Relaxed structures from a DFT study of these cases:
- solid Mo(C4H6)3 (C4H6 has SMILES C=CC=C); molecular crystal, 2 formula units per primitive cell, an ordered model of a disordered crystal
- gaseous Mo(C4H6)3 (C4H6 has SMILES C=CC=C); 2 formula units per primitive cell, an ordered model of a disordered crystal

They can include metastable forms, forms that only their symmetry keeps from distorting, and reference structures, such as a clean host or a free molecule. Many lattices were held, and may come from another functional.

The crystal (Mo(C4H6)3), relaxed in rev-vdW-DF2 with the lattice free:
{"group": "P6_3/m", "cell": {"a": 7.237, "c": 11.415}, "sites": [["C", "12i", 0.0103, 0.5826, 0.1885], ["C", "12i", 0.143, 0.3839, 0.6275], ["H", "12i", 0.0857, 0.8323, 0.6566], ["H", "12i", 0.1101, 0.5322, 0.1426], ["H", "12i", 0.1551, 0.4073, 0.5327], ["Mo", "2d", "1/3", "2/3", 0.75]]}

A free molecule (12 C, 18 H and 1 Mo atoms), relaxed in rev-vdW-DF2:
31
pbc="F F F"
H -2.578 0.552 -0.96
H -2.735 0.81 0.847
H -1.1 0.606 -2.51
H 0.689 0.933 -2.74
H -0.145 -2.505 1.256
H -1.725 -1.704 1.724
H 1.334 -2.452 -0.293
H 1.698 -1.58 -1.863
H 0.505 1.873 2.028
H -0.675 0.709 2.81
H 1.984 1.926 0.479
H 2.748 0.832 -0.777
H -1.165 2.75 0.683
H 0.532 2.812 -1.095
H -2.427 -1.742 -0.677
H -0.731 -1.681 -2.455
H 1.047 -1.1 2.661
H 2.744 -1.039 0.883
C -2.096 0.887 -0.036
C -0.165 0.956 -2.059
C -0.955 -1.829 0.96
C 0.976 -1.76 -1.063
C 0.154 0.838 2.11
C 2.085 0.908 0.087
C -1.206 2.003 -0.112
C -0.238 2.037 -1.126
C -1.375 -1.85 -0.406
C -0.407 -1.815 -1.42
C 1.129 -0.205 2.04
C 2.097 -0.17 1.026
Mo 0 0 0
